Relaxed surfaces of LaBa2O3C10 (Pmm2)

Miller indices refer to the conventional cell with roughly a = 12.4 Å, b = 4.3 Å, c = 8.6 Å. A slab's termination, or an adsorbate's site, needn't be the most stable one. Unless it was free, the lattice is the bulk crystal's, which may come from another functional.

A (001) slab (8 Ba, 40 C, 4 La and 12 O atoms), relaxed in r2SCAN with the first 29 atoms held:
64
Lattice="4.3101 0 0 0 12.4426 0 0 0 29.8999" pbc="T T F"
O 2.155 6.221 12.084
O 0 3.91 12.292
O 0 8.532 12.292
O 0 0 12.357
O 2.155 1.977 12.641
O 2.155 10.465 12.641
Ba 0 6.221 13.386
La 0 2.047 13.484
La 0 10.396 13.484
C 1.438 0 16.423
C 2.873 0 16.423
C 0.719 1.244 16.448
C 3.591 1.244 16.448
C 1.436 2.49 16.432
C 2.874 2.49 16.432
C 0.72 3.735 16.416
C 3.59 3.735 16.416
C 1.435 4.979 16.426
C 2.875 4.979 16.426
C 1.435 7.463 16.426
C 2.875 7.463 16.426
C 0.72 8.707 16.416
C 3.59 8.707 16.416
C 1.436 9.953 16.432
C 2.874 9.953 16.432
C 0.719 11.199 16.448
C 3.591 11.199 16.448
C 0.72 6.221 16.464
C 3.59 6.221 16.464
C 1.436 0 7.896
C 2.874 0 7.896
C 0.719 1.244 7.908
C 3.591 1.244 7.908
C 1.436 2.489 7.902
C 2.875 2.489 7.902
C 0.719 3.734 7.883
C 3.591 3.734 7.883
C 1.436 4.978 7.865
C 2.875 4.978 7.865
C 0.719 6.221 7.868
C 3.591 6.221 7.868
C 1.436 7.464 7.865
C 2.875 7.464 7.865
C 0.719 8.709 7.883
C 3.591 8.709 7.883
C 1.436 9.954 7.902
C 2.875 9.954 7.902
C 0.719 11.198 7.908
C 3.591 11.198 7.908
Ba 2.155 4.048 11.003
Ba 2.155 8.395 11.003
Ba 2.155 0 11.099
Ba 2.155 0 19.432
Ba 2.155 4.104 19.465
Ba 2.155 8.339 19.465
O 0 0 20.719
O 2.155 6.221 20.708
O 0 3.938 20.797
O 0 8.505 20.797
O 2.155 1.978 21.034
O 2.155 10.464 21.034
La 0 2.017 21.853
Ba 0 6.221 21.949
La 0 10.425 21.853

A (001) slab (8 Ba, 40 C, 4 La and 12 O atoms), relaxed in r2SCAN with the first 29 atoms held:
64
Lattice="4.3101 0 0 0 12.4426 0 0 0 29.7769" pbc="T T F"
C 1.438 0 13.32
C 2.873 0 13.32
C 0.719 1.244 13.345
C 3.591 1.244 13.345
C 1.436 2.49 13.328
C 2.874 2.49 13.328
C 0.72 3.735 13.313
C 3.59 3.735 13.313
C 1.435 4.979 13.323
C 2.875 4.979 13.323
C 1.435 7.463 13.323
C 2.875 7.463 13.323
C 0.72 8.707 13.313
C 3.59 8.707 13.313
C 1.436 9.953 13.328
C 2.874 9.953 13.328
C 0.719 11.199 13.345
C 3.591 11.199 13.345
C 0.72 6.221 13.361
C 3.59 6.221 13.361
Ba 2.155 4.047 16.416
Ba 2.155 8.396 16.416
Ba 2.155 0 16.509
O 2.155 6.221 17.497
O 0 3.91 17.705
O 0 8.532 17.705
O 0 0 17.77
O 2.155 1.977 18.054
O 2.155 10.465 18.054
Ba 2.155 4.022 7.964
Ba 2.155 8.421 7.964
Ba 2.155 0 8.146
O 2.155 6.221 8.956
O 0 3.919 9.205
O 0 8.524 9.205
O 0 0 9.398
O 2.155 2.006 9.611
O 2.155 10.437 9.611
Ba 0 6.221 10.324
La 0 2.075 10.488
La 0 10.367 10.488
Ba 0 6.221 18.803
La 0 2.047 18.894
La 0 10.396 18.894
C 1.437 0 21.857
C 2.873 0 21.857
C 0.721 1.244 21.866
C 3.59 1.244 21.866
C 1.436 2.49 21.857
C 2.874 2.49 21.857
C 0.72 3.735 21.86
C 3.59 3.735 21.86
C 1.436 4.978 21.883
C 2.874 4.978 21.883
C 0.72 6.221 21.911
C 3.59 6.221 21.911
C 1.436 7.464 21.883
C 2.874 7.464 21.883
C 0.72 8.708 21.86
C 3.59 8.708 21.86
C 1.436 9.953 21.857
C 2.874 9.953 21.857
C 0.721 11.199 21.866
C 3.59 11.199 21.866

A (101) slab (8 Ba, 40 C, 4 La and 12 O atoms), relaxed in r2SCAN with the first 25 atoms held:
64
Lattice="4.3101 0 0 0 15.078 0 0 0 29.3368" pbc="T T F"
C 0.72 2.058 12.13
C 3.59 2.058 12.13
O 0 9.682 12.254
C 1.435 1.011 12.8
C 2.875 1.011 12.8
Ba 2.155 5.578 13.423
C 0.72 15.057 13.494
C 3.59 15.057 13.494
O 2.155 8.211 13.606
C 1.436 14.038 14.211
C 2.874 14.038 14.211
La 0 8.629 14.34
O 0 6.418 14.409
C 0.719 13.019 14.928
C 3.591 13.019 14.928
O 2.155 4.394 15.543
C 1.438 11.979 15.61
C 2.873 11.979 15.61
Ba 2.155 1.989 15.879
C 0.719 10.966 16.333
C 3.591 10.966 16.333
Ba 0 5.129 16.618
O 0 2.604 17.02
C 1.436 9.929 17.023
C 2.874 9.929 17.023
C 0.644 8.308 8.337
C 3.666 8.308 8.337
O 2.155 14.855 8.361
Ba 2.155 12.476 8.723
C 1.445 7.208 8.752
C 2.866 7.208 8.752
Ba 0 0.524 9.174
C 0.718 6.122 9.336
C 3.592 6.122 9.336
O 0 13.12 9.921
C 1.438 5.066 9.981
C 2.872 5.066 9.981
C 0.717 4.046 10.668
C 3.593 4.046 10.668
Ba 2.155 9.018 11.182
O 2.155 11.562 11.228
C 1.44 3.043 11.39
C 2.87 3.043 11.39
La 0 12.067 11.884
C 0.714 8.932 17.748
C 3.596 8.932 17.748
O 2.155 0.778 18.241
Ba 2.155 13.395 18.382
C 1.441 7.923 18.461
C 2.87 7.923 18.461
La 0 1.472 18.969
C 0.715 6.904 19.157
C 3.595 6.904 19.157
O 0 14.027 19.587
C 1.436 5.789 19.707
C 2.874 5.789 19.707
C 0.719 4.633 20.138
C 3.591 4.633 20.138
C 1.491 3.469 20.428
C 2.819 3.469 20.428
O 2.155 12.221 20.744
Ba 2.155 9.662 21.032
La 0 12.737 21.441
O 0 10.537 21.796

A (102) slab (12 Ba, 60 C, 6 La and 18 O atoms), relaxed in r2SCAN with the first 50 atoms held:
96
Lattice="4.3101 0 0 0 26.3021 0 0 0 30.7217" pbc="T T F"
O 2.155 11.348 12.247
C 0.72 24.539 12.362
C 3.59 24.539 12.362
C 1.435 23.351 12.729
C 2.875 23.351 12.729
C 0.72 22.171 13.122
C 3.59 22.171 13.122
O 0 9.229 13.192
Ba 2.155 5.142 13.327
Ba 0 11.77 13.479
C 1.436 20.998 13.54
C 2.874 20.998 13.54
C 0.719 19.824 13.959
C 3.591 19.824 13.959
O 2.155 7.513 14.148
C 1.438 18.639 14.338
C 2.873 18.639 14.338
Ba 2.155 1.283 14.549
O 0 5.55 14.519
C 0.719 17.471 14.764
C 3.591 17.471 14.764
La 0 7.852 14.923
C 1.436 16.286 15.152
C 2.874 16.286 15.152
O 2.155 3.772 15.429
C 0.72 15.103 15.541
C 3.59 15.103 15.541
O 0 1.83 15.724
C 1.435 13.929 15.953
C 2.875 13.929 15.953
Ba 2.155 23.47 15.958
La 0 3.979 16.248
O 2.155 25.878 16.276
C 0.72 12.766 16.391
C 3.59 12.766 16.391
C 1.435 11.579 16.757
C 2.875 11.579 16.757
C 0.72 10.399 17.151
C 3.59 10.399 17.151
O 0 23.758 17.221
Ba 2.155 19.672 17.356
Ba 0 -0.003 17.508
C 1.436 9.225 17.569
C 2.874 9.225 17.569
C 0.719 8.052 17.988
C 3.591 8.052 17.988
O 2.155 22.043 18.177
C 1.438 6.867 18.367
C 2.873 6.867 18.367
O 0 20.08 18.548
Ba 2.155 21.776 7.906
O 2.155 24.119 8.155
O 0 21.961 9.209
Ba 0 24.658 9.165
Ba 2.155 17.505 9.357
O 2.155 19.953 9.887
O 0 17.889 10.588
Ba 2.155 13.31 10.665
La 0 20.327 10.749
O 2.155 15.854 11.272
C 1.504 1.799 11.485
C 2.806 1.799 11.485
C 0.712 0.625 11.674
C 3.599 0.625 11.674
O 0 13.85 11.825
Ba 2.155 8.963 11.973
C 1.435 25.724 11.987
C 2.875 25.724 11.987
La 0 16.104 12.166
C 0.718 5.712 18.78
C 3.592 5.712 18.78
Ba 2.155 15.398 18.946
La 0 22.335 18.965
C 1.437 4.549 19.184
C 2.873 4.549 19.184
O 2.155 17.914 19.165
C 0.717 3.396 19.61
C 3.593 3.396 19.61
O 0 15.995 19.903
C 1.439 2.253 20.064
C 2.871 2.253 20.064
La 0 18.251 20.13
C 0.718 1.116 20.524
C 3.592 1.116 20.524
C 1.439 26.26 20.938
C 2.872 26.26 20.938
C 0.718 25.093 21.32
C 3.592 25.093 21.32
C 1.44 23.915 21.664
C 2.87 23.915 21.664
C 0.72 22.705 21.928
C 3.59 22.705 21.928
C 0.652 20.303 22.028
C 3.658 20.303 22.028
C 1.445 21.479 22.037
C 2.865 21.479 22.037

A (111) slab (12 Ba, 60 C, 6 La and 18 O atoms), relaxed in r2SCAN with the first 32 atoms held:
96
Lattice="9.5449 0 0 1.9463 13.0234 0 0 0 26.3393" pbc="T T F"
C 0.484 2.307 11.574
C 1.476 8.814 11.583
C 0.152 0.931 11.812
C 1.138 7.437 11.819
Ba 6.668 3.521 11.853
Ba 3.569 1.193 12.02
O 5.692 5.875 12.063
O 6.977 12.021 12.116
C 10.029 4.68 12.308
C 11.021 11.191 12.317
C 9.739 3.3 12.567
C 10.675 9.817 12.552
C 9.047 0.552 13.04
C 10.034 7.058 13.045
O 4.533 3.127 13.128
La 6.755 7.496 13.128
O 5.749 9.602 13.246
Ba 3.569 5.349 13.304
C 9.697 5.682 13.281
C 10.683 12.195 13.289
C 9.089 2.921 13.795
C 10.027 9.439 13.775
C 8.732 1.551 14.021
C 9.725 8.058 14.031
La 6.755 11.407 14.337
O 3.745 0.323 14.373
C 9.047 5.302 14.508
Ba 3.652 9.202 14.539
C 10.034 11.816 14.515
O 5.03 7.107 14.622
C 8.732 3.924 14.755
C 9.725 10.434 14.765
Ba 8.942 4.753 8.032
Ba 5.678 2.266 8.219
C 2.639 3.331 8.211
O 8.127 6.963 8.254
C 3.653 9.847 8.283
C 2.262 2.157 8.4
O 7.254 0.569 8.515
C 3.416 8.642 8.466
C 2.826 5.795 8.826
C 3.696 12.351 8.769
C 2.401 4.482 9.035
C 3.326 11.03 8.995
O 6.967 4.228 9.221
Ba 5.814 6.433 9.439
La 8.881 8.64 9.435
C 1.513 1.645 9.468
C 2.644 8.136 9.537
O 8.05 10.637 9.498
C 1.237 0.266 9.682
C 2.319 6.751 9.733
C 1.571 4.054 10.176
C 2.54 10.574 10.167
C 1.169 2.687 10.379
C 2.227 9.188 10.417
La 8.794 12.685 10.354
O 5.584 1.59 10.579
Ba 5.861 10.359 10.734
C 1.51 6.422 10.877
O 7.24 8.163 10.899
C 2.459 12.94 10.867
C 1.165 5.055 11.109
C 2.155 11.567 11.116
C 8.068 1.174 15.23
C 9.074 7.676 15.245
C 8.7 6.315 15.464
C 9.703 12.826 15.476
Ba 4.5 2.436 15.637
Ba 1.608 0.087 15.836
O 3.413 4.769 15.789
C 8.005 3.552 15.932
O 4.993 10.973 15.91
C 9.117 10.038 15.999
C 7.714 2.164 16.194
C 8.751 8.662 16.225
C 7.907 5.987 16.616
C 9.056 12.463 16.703
O 2.323 2.036 16.781
C 7.572 4.605 16.804
La 4.552 6.323 16.949
C 8.826 11.075 16.938
O 3.761 8.503 16.966
C 6.98 1.701 17.398
Ba 1.508 4.237 17.357
C 7.992 8.225 17.408
C 7.461 6.943 17.56
C 6.668 0.37 17.659
C 6.819 4.096 17.889
La 5.002 10.094 18.024
C 6.639 2.884 18.096
C 8.221 10.533 18.081
O 2.759 6.175 18.31
C 7.875 9.352 18.3
Ba 1.814 8.432 18.626
O 3.281 10.339 19.086

A (111) slab (12 Ba, 60 C, 6 La and 18 O atoms), relaxed in r2SCAN with the first 38 atoms held:
96
Lattice="9.5449 0 0 1.9463 13.0234 0 0 0 26.687" pbc="T T F"
O 5.692 1.459 11.439
La 8.701 12.543 11.403
C 1.448 6.438 11.574
Ba 5.598 10.338 11.605
C 2.435 12.951 11.581
O 6.977 8.243 11.688
C 1.134 5.06 11.821
C 2.126 11.57 11.831
C 0.484 2.307 12.314
C 1.476 8.814 12.323
C 0.152 0.931 12.553
Ba 6.668 3.521 12.593
C 1.138 7.437 12.559
Ba 3.569 1.193 12.76
O 5.692 5.875 12.804
O 6.977 12.021 12.856
C 10.029 4.68 13.048
C 11.021 11.191 13.058
C 9.739 3.3 13.307
C 10.675 9.817 13.292
C 9.047 0.552 13.78
C 10.034 7.058 13.785
O 4.533 3.127 13.869
La 6.755 7.496 13.868
Ba 3.569 5.349 14.044
C 9.697 5.682 14.021
O 5.749 9.602 13.986
C 10.683 12.195 14.029
C 9.089 2.921 14.535
C 10.027 9.439 14.515
C 8.732 1.551 14.762
C 9.725 8.058 14.771
O 3.745 0.323 15.113
La 6.755 11.407 15.077
C 9.047 5.302 15.248
Ba 3.652 9.202 15.279
C 10.034 11.816 15.255
O 5.03 7.107 15.362
Ba 7.797 11.455 7.858
O 9.038 9.514 8.083
C 3.593 7.484 8.243
C 2.811 0.931 8.326
C 3.287 6.293 8.404
C 4.389 12.778 8.514
Ba 8.904 4.651 8.732
C 2.82 3.421 8.834
C 3.761 9.964 8.811
C 3.347 8.647 9.013
C 2.42 2.101 9.063
Ba 5.656 2.218 9.067
O 6.95 0.177 9.223
O 8.147 6.712 9.254
C 2.581 5.77 9.506
C 3.566 12.279 9.532
C 2.32 4.378 9.739
C 3.223 10.909 9.706
La 8.84 8.728 9.993
O 6.971 4.074 10.051
C 1.569 1.678 10.182
Ba 5.899 6.407 10.248
C 2.548 8.196 10.176
O 7.675 10.796 10.289
C 1.209 0.304 10.406
C 2.19 6.814 10.402
C 1.54 4.041 10.901
C 2.458 10.564 10.868
C 1.172 2.678 11.118
C 2.161 9.191 11.124
C 8.703 3.936 15.475
C 9.716 10.444 15.494
C 8.031 1.172 15.952
C 9.053 7.678 15.975
C 8.698 6.305 16.204
C 9.642 12.816 16.198
Ba 4.379 2.431 16.361
O 5.014 10.821 16.5
C 7.924 3.602 16.634
O 3.311 4.987 16.725
C 8.969 10.099 16.671
C 7.659 2.219 16.864
C 8.672 8.726 16.87
Ba 3.542 12.916 17.059
O 2.118 2.229 17.391
C 7.895 5.868 17.358
C 8.837 12.366 17.361
C 7.424 4.57 17.546
La 4.893 6.372 17.481
C 8.418 11.047 17.57
Ba 1.283 4.227 17.921
C 6.958 1.69 17.963
C 7.942 8.212 17.952
O 4.192 8.344 17.964
C 6.623 0.508 18.116
C 7.606 7.028 18.158
La 5.466 10.21 18.634
O 4.333 11.825 19.098

A (210) slab (16 Ba, 80 C, 8 La and 24 O atoms), relaxed in r2SCAN with the first 47 atoms held:
128
Lattice="8.5163 0 0 0 15.137 0 0 0 29.8548" pbc="T T F"
C 4.184 6.544 12.388
C 4.176 9.409 12.625
La 1.236 11.91 12.609
C 4.2 10.841 12.742
O 0.044 4.559 12.759
C 4.169 13.708 12.978
C 4.178 0.001 13.099
O 8.353 1.432 13.214
Ba 7.365 9.001 13.214
C 4.178 2.863 13.33
C 4.169 4.293 13.451
C 4.2 7.161 13.686
O 0.044 13.442 13.67
La 1.236 6.091 13.82
C 4.176 8.592 13.804
C 4.184 11.457 14.041
C 4.169 12.888 14.162
O 0.394 10.626 14.34
C 4.216 0.615 14.394
C 4.178 2.043 14.513
Ba 7.272 3.22 14.453
C 4.184 4.909 14.748
C 4.2 6.341 14.869
Ba 1.139 0.205 14.986
O 0.109 7.773 14.986
C 4.2 9.205 15.103
C 4.184 10.638 15.223
Ba 7.272 12.327 15.519
C 4.178 13.503 15.459
O 0.394 4.921 15.631
C 4.216 14.932 15.578
C 4.169 2.658 15.81
C 4.184 4.09 15.931
C 4.176 6.955 16.168
La 1.236 9.456 16.151
O 0.044 2.105 16.302
C 4.2 8.386 16.285
C 4.169 11.254 16.521
C 4.178 12.684 16.642
Ba 7.365 6.546 16.757
O 8.353 14.115 16.757
C 4.178 0.408 16.873
C 4.169 1.838 16.993
C 4.2 4.706 17.229
O 0.044 10.987 17.213
C 4.176 6.137 17.347
La 1.236 3.636 17.363
Ba 1.595 5.139 7.744
O 8.397 14.418 7.765
Ba 7.445 1.623 8.174
C 4.607 14.218 8.222
C 4.567 0.335 8.279
C 4.557 3.324 8.471
O 0.453 9.848 8.545
C 4.447 4.626 8.567
C 4.323 7.643 8.86
C 4.367 8.893 8.997
La 1.509 14.383 9.027
O 0.162 3.733 9.118
Ba 7.598 11.59 9.125
C 4.529 11.823 9.086
O 0.779 6.731 9.157
C 4.509 13.207 9.227
C 4.426 1.055 9.499
C 4.432 2.461 9.6
C 4.333 5.307 9.816
C 4.286 6.721 9.931
O 0.334 0.86 10.083
La 1.269 8.725 10.095
C 4.326 9.645 10.182
C 4.362 11.075 10.272
Ba 7.606 5.659 10.539
C 4.357 13.902 10.524
C 4.325 0.199 10.648
O 0.683 13.125 10.68
C 4.337 3.074 10.887
C 4.293 4.5 10.996
C 4.23 7.362 11.215
C 4.237 8.796 11.336
Ba 1.189 2.727 11.369
O 0 10.386 11.425
C 4.269 11.666 11.572
C 4.258 13.091 11.693
Ba 7.459 14.762 11.825
C 4.235 0.82 11.935
C 4.26 2.247 12.053
O 0.36 7.374 12.066
C 4.204 5.119 12.281
C 4.193 9.004 17.57
C 4.18 10.43 17.688
C 4.193 13.301 17.922
O 0.524 8.135 17.972
C 4.184 14.729 18.041
Ba 7.471 0.812 18.2
C 4.226 2.453 18.28
C 4.234 3.877 18.398
C 4.208 6.75 18.632
O 0.039 5.178 18.685
C 4.179 8.182 18.748
Ba 0.924 12.884 18.772
O 1.022 2.099 19
C 4.179 11.047 18.977
C 4.198 12.473 19.09
C 4.217 0.215 19.331
Ba 7.348 9.657 19.434
C 4.259 1.643 19.454
C 4.255 4.471 19.699
La 1.208 6.845 19.677
C 4.226 5.902 19.787
C 4.14 8.816 20.038
C 4.162 10.224 20.155
O 7.951 11.754 20.374
C 4.218 13.095 20.38
C 4.244 14.497 20.486
O 8.426 14.882 20.472
C 4.336 2.339 20.755
O 8.051 7.41 20.765
C 4.352 3.724 20.894
C 4.183 6.633 20.996
La 1.156 1.614 21.116
C 4.132 7.89 21.107
Ba 7.045 4.969 21.23
C 4.226 10.935 21.372
C 4.293 12.209 21.49
C 4.343 0.081 21.707
C 4.351 1.333 21.766
O 8.418 3.129 21.814
Ba 7.133 13.341 21.844

A (211) slab (16 Ba, 80 C, 8 La and 24 O atoms), relaxed in r2SCAN with the first 47 atoms held:
128
Lattice="9.5449 0 0 3.8926 14.6279 0 0 0 28.6944" pbc="T T F"
C 1.448 4.057 11.956
Ba 6.668 0.977 12.21
C 2.126 6.844 12.186
C 2.428 8.245 12.286
O 6.977 5.775 12.52
C 3.085 11.035 12.508
C 3.394 12.434 12.613
C 0.194 0.585 12.846
C 10.029 1.986 12.941
O 5.692 3.203 13.005
Ba 5.598 7.824 12.966
C 10.683 4.777 13.16
O 4.533 0.276 13.345
C 11.021 6.169 13.278
La 8.701 10.009 13.324
C 11.671 8.96 13.494
C 11.98 10.36 13.599
O 7.638 11.877 13.846
C 12.625 13.154 13.814
C 12.982 14.537 13.939
Ba 3.569 2.382 14.074
C 9.697 2.711 14.135
C 10.034 4.102 14.252
La 6.755 4.505 14.442
C 10.675 6.896 14.468
C 11.021 8.285 14.586
O 6.977 9.139 14.599
C 11.643 11.087 14.791
C 11.975 12.479 14.906
C 8.732 0.639 15.12
O 5.749 6.514 15.086
Ba 5.515 11.288 15.058
C 9.047 2.035 15.227
C 9.725 4.822 15.457
Ba 8.614 13.583 15.481
C 10.027 6.223 15.557
O 5.03 3.753 15.791
C 10.683 9.012 15.779
C 10.993 10.411 15.884
C 11.686 13.19 16.117
Ba 3.652 5.802 16.237
C 11.975 14.591 16.212
O 3.745 1.181 16.276
C 8.737 2.755 16.432
C 9.075 4.147 16.549
La 6.755 7.987 16.595
O 6.479 12.882 16.617
La 11.063 8.391 7.963
O 10.92 13.453 8.051
C 5.165 10.999 8.168
C 5.494 12.196 8.279
Ba 5.503 0.609 8.357
O 10.285 10.269 8.391
C 2.342 0.51 8.457
C 2.57 1.79 8.526
C 3.092 4.753 8.705
Ba 8.78 2.982 8.806
C 3.337 6.007 8.786
C 4.086 8.823 8.918
C 4.456 10.157 9.077
O 9.526 7.655 9.226
C 5.16 13.061 9.34
C 5.465 14.432 9.426
Ba 7.971 9.746 9.499
C 2.216 2.592 9.643
C 2.471 3.982 9.718
La 10.836 12.217 9.709
O 6.802 2.236 9.83
O 8.014 4.971 9.782
C 3.136 6.803 9.945
C 3.483 8.2 10.04
C 4.152 10.955 10.279
C 4.459 12.359 10.383
O 9.596 13.996 10.5
C 1.184 0.539 10.591
C 1.529 1.924 10.711
Ba 5.731 4.339 10.658
C 2.123 4.729 10.889
C 2.469 6.117 11.008
La 8.773 6.485 11.154
C 3.111 8.916 11.225
C 3.449 10.301 11.34
O 9.053 11.117 11.253
C 4.072 13.102 11.549
O 7.745 8.505 11.716
Ba 7.58 13.246 11.713
C 4.397 14.493 11.659
C 1.134 2.665 11.865
C 9.764 6.93 16.764
C 10.065 8.325 16.865
O 5.47 9.706 17.114
C 10.694 11.132 17.077
C 11.04 12.518 17.197
C 7.721 0.7 17.381
C 8.058 2.086 17.499
Ba 1.504 0.356 17.605
C 8.792 4.857 17.749
La 4.52 2.469 17.849
C 9.163 6.239 17.871
O 5.272 7.014 18.057
C 9.733 9.053 18.052
C 10.035 10.451 18.151
C 7.04 0.047 18.449
O 3.802 4.598 18.389
C 10.652 13.267 18.357
C 7.696 2.807 18.683
C 8.142 4.163 18.812
O 2.57 2.227 18.933
Ba 3.491 8.839 18.854
Ba 6.268 11.545 18.894
C 8.866 6.966 19.069
C 9.114 8.353 19.145
C 9.684 11.19 19.33
C 9.946 12.571 19.404
O 4.912 13.509 19.487
C 6.617 0.897 19.593
C 6.878 2.263 19.7
Ba 1.794 4.324 19.842
La 5.124 5.727 19.845
C 7.981 4.951 19.976
C 8.258 6.194 20.089
O 4.177 10.655 20.089
C 8.795 9.185 20.233
C 9.015 10.428 20.318
O 3.28 6.49 20.437
C 5.922 0.025 20.467
C 9.568 13.436 20.456
Ba 12.876 12.684 20.881

A (201) slab (12 Ba, 60 C, 6 La and 18 O atoms), relaxed in r2SCAN with the first 38 atoms held:
96
Lattice="4.3101 0 0 0 21.0933 0 0 0 30.5205" pbc="T T F"
C 1.436 4.384 12.359
C 2.874 4.384 12.359
C 0.72 14.916 12.353
C 3.59 14.916 12.353
Ba 0 11.003 12.573
Ba 2.155 7.796 12.924
C 0.719 3.662 13.375
C 3.591 3.662 13.375
C 1.435 14.19 13.364
C 2.875 14.19 13.364
O 2.155 19.782 13.73
O 0 8.756 13.794
La 0 20.421 14.283
C 1.438 2.909 14.365
C 2.873 2.909 14.365
C 0.72 13.488 14.389
C 3.59 13.488 14.389
Ba 2.155 17.239 14.435
O 0 18.359 15.085
C 0.719 2.195 15.384
C 3.591 2.195 15.384
C 1.435 12.725 15.369
C 2.875 12.725 15.369
O 2.155 7.898 15.561
La 0 8.619 16.002
Ba 2.155 5.484 16.246
C 1.436 1.447 16.38
C 2.874 1.447 16.38
C 0.72 11.983 16.368
C 3.59 11.983 16.368
O 2.155 16.828 16.829
O 0 6.502 16.99
C 0.72 0.7 17.377
C 3.59 0.7 17.377
C 1.436 11.261 17.383
C 2.874 11.261 17.383
Ba 0 17.88 17.597
Ba 2.155 14.673 17.947
Ba 2.155 0.163 7.761
O 0 1.2 8.287
O 2.155 13.32 8.478
C 1.51 7.597 8.726
C 2.8 7.597 8.726
C 0.659 18.348 8.857
C 3.651 18.348 8.857
La 0 13.756 9.09
Ba 2.155 10.612 9.332
C 0.711 6.732 9.507
C 3.599 6.732 9.507
C 1.441 17.383 9.569
C 2.869 17.383 9.569
O 0 11.835 10.041
O 2.155 1.09 10.168
La 0 1.803 10.428
C 1.436 5.874 10.388
C 2.874 5.874 10.388
C 0.72 16.516 10.457
C 3.59 16.516 10.457
Ba 2.155 19.91 11.246
C 0.715 5.095 11.354
C 3.595 5.095 11.354
C 1.438 15.684 11.387
C 2.872 15.684 11.387
O 2.155 10.014 11.744
O 0 21.067 11.977
C 1.44 0.001 18.39
C 2.87 0.001 18.39
C 0.716 10.543 18.386
C 3.594 10.543 18.386
O 2.155 5.137 18.753
O 0 15.601 18.856
C 1.44 9.775 19.344
C 2.87 9.775 19.344
La 0 5.841 19.359
C 0.715 20.368 19.384
C 3.595 20.368 19.384
C 0.72 8.975 20.291
C 3.59 8.975 20.291
C 1.437 19.51 20.276
C 2.873 19.51 20.276
Ba 2.155 2.789 20.44
O 2.155 14.208 20.537
O 0 4.03 20.597
La 0 15.056 21.091
C 0.712 18.582 21.084
C 3.598 18.582 21.084
C 1.442 8.136 21.198
C 2.868 8.136 21.198
Ba 2.155 12.079 21.839
C 1.508 17.64 21.782
C 2.802 17.64 21.782
C 0.652 7.284 22.016
C 3.658 7.284 22.016
O 0 13.089 22.253
O 2.155 3.319 22.764
Ba 0 4.386 23.178
